Relaxed structures: Cmcm ZrSi2(021) on P63/mmc Ru(0001)

2 cells of ZrSi2(021) on 9 of Ru(0001), with [100] along [5-4-10]; the film is strained by −1.8% and −5.0% in the plane and +2.1% along its normal. The learned potential PET-MAD placed the film on the substrate, for up to three pairs of terminations. DFT then relaxed up to 6 Å on each side of the interface, with the rest of the substrate held and the rest of the film rigid, and the same atoms of each slab alone.

The interface (54 Ru, 32 Si and 16 Zr atoms), relaxed in r2SCAN+rVV10:
102
Lattice="-1.3496 7.0126 0 -8.0975 0 0 0 0 38.4" pbc="T T F"
Ru -8.097 1.557 6.923
Ru -5.398 1.557 6.923
Ru -2.698 1.557 6.923
Ru -6.747 3.895 6.923
Ru -4.048 3.895 6.923
Ru -1.349 3.895 6.923
Ru -8.097 6.232 6.923
Ru -5.398 6.232 6.923
Ru -2.698 6.232 6.923
Ru -6.748 0.779 8.975
Ru -4.049 0.779 8.975
Ru -1.349 0.779 8.975
Ru -8.097 3.117 8.975
Ru -5.398 3.117 8.975
Ru -2.699 3.117 8.975
Ru -6.748 5.455 8.975
Ru -4.049 5.455 8.975
Ru -1.349 5.455 8.975
Ru -8.098 1.557 11.127
Ru -5.399 1.557 11.127
Ru -2.7 1.557 11.127
Ru -6.749 3.895 11.127
Ru -4.049 3.895 11.127
Ru -1.35 3.895 11.127
Ru -8.098 6.232 11.127
Ru -5.399 6.232 11.127
Ru -2.7 6.232 11.127
Ru -6.748 0.757 13.274
Ru -4.049 0.761 13.268
Ru -1.363 0.762 13.253
Ru -8.105 3.108 13.265
Ru -5.396 3.106 13.27
Ru -2.702 3.113 13.273
Ru -4.055 5.443 13.269
Ru -1.347 5.441 13.28
Ru -6.743 5.456 13.268
Ru -6.742 3.919 15.34
Ru -8.1 1.533 15.356
Ru -5.412 1.541 15.371
Ru -2.74 1.585 15.366
Ru -4.039 3.894 15.398
Ru -1.376 3.888 15.378
Ru -8.094 6.209 15.418
Ru -5.403 6.244 15.408
Ru -2.699 6.201 15.386
Ru -1.4 0.797 17.353
Ru -7.994 3.078 17.364
Ru -5.462 3.081 17.411
Ru -6.75 0.771 17.488
Ru -4.053 0.809 17.483
Ru -6.7 5.437 17.508
Ru -4.03 5.424 17.486
Ru -1.357 5.452 17.569
Ru -2.79 3.081 17.655
Si -0.255 0.167 19.198
Si -1.076 3.673 19.18
Si -5.185 6.319 19.4
Si -4.418 2.879 19.503
Zr -6.979 2.33 20.12
Zr -7.675 5.81 20.189
Zr -2.268 1.515 20.39
Zr -2.937 5.067 20.417
Si -4.827 0.944 21.111
Si -5.504 4.457 21.149
Si -8.095 0.25 21.5
Si -8.769 3.725 21.472
Si -2.779 3.246 22.421
Si -3.458 6.76 22.436
Si -5.986 2.552 22.78
Si -6.665 6.048 22.81
Zr -0.48 1.953 23.496
Zr -1.156 5.453 23.496
Zr -3.838 1.194 23.768
Zr -4.502 4.7 23.78
Si -6.42 0.593 24.487
Si -7.095 4.099 24.487
Si -2.228 3.395 24.819
Si -2.902 6.901 24.819
Si -4.301 2.906 25.787
Si -4.976 6.412 25.787
Si -7.534 2.197 26.119
Si -8.209 5.703 26.119
Zr -2.01 1.604 26.816
Zr -2.685 5.11 26.816
Zr -5.388 0.841 27.088
Zr -6.063 4.347 27.088
Si -7.949 0.25 27.791
Si -8.623 3.756 27.791
Si -3.711 3.056 28.207
Si -4.386 6.562 28.207
Si -5.82 2.564 29.133
Si -6.495 6.071 29.133
Si -1.038 1.831 29.49
Si -1.713 5.337 29.49
Zr -3.623 1.232 30.243
Zr -4.298 4.739 30.243
Zr -6.96 0.489 30.406
Zr -7.635 3.995 30.406
Si -2.034 3.429 31.04
Si -2.708 6.935 31.04
Si -5.625 2.606 31.498
Si -6.299 6.113 31.498

The strained slab of Cmcm ZrSi2(021) alone (32 Si and 16 Zr atoms), relaxed in r2SCAN+rVV10:
48
Lattice="-1.3496 7.0126 0 -8.0975 0 0 0 0 25.6" pbc="T T F"
Si -0.238 0.171 6.621
Si -0.913 3.678 6.621
Si -4.483 2.883 7.021
Si -5.157 6.389 7.021
Zr -6.99 2.289 7.69
Zr -7.665 5.795 7.69
Zr -2.211 1.55 7.91
Zr -2.885 5.056 7.91
Si -4.802 0.953 8.592
Si -5.477 4.459 8.592
Si -0.046 0.209 8.966
Si -0.721 3.715 8.966
Si -2.82 3.239 9.902
Si -3.495 6.745 9.902
Si -5.984 2.544 10.298
Si -6.659 6.05 10.298
Zr -0.474 1.942 10.987
Zr -1.149 5.448 10.987
Zr -3.836 1.188 11.294
Zr -4.51 4.694 11.294
Si -6.415 0.586 11.987
Si -7.09 4.092 11.987
Si -2.223 3.388 12.319
Si -2.897 6.894 12.319
Si -4.296 2.898 13.287
Si -4.971 6.405 13.287
Si -7.529 2.189 13.619
Si -8.204 5.696 13.619
Zr -2.005 1.597 14.316
Zr -2.68 5.103 14.316
Zr -5.383 0.833 14.588
Zr -6.058 4.34 14.588
Si -7.944 0.243 15.291
Si -8.618 3.749 15.291
Si -3.706 3.049 15.707
Si -4.38 6.555 15.707
Si -5.815 2.557 16.633
Si -6.489 6.064 16.633
Si -1.033 1.823 16.99
Si -1.708 5.33 16.99
Zr -3.618 1.225 17.743
Zr -4.293 4.731 17.743
Zr -6.955 0.482 17.906
Zr -7.63 3.988 17.906
Si -2.029 3.422 18.54
Si -2.703 6.928 18.54
Si -5.619 2.599 18.998
Si -6.294 6.106 18.998
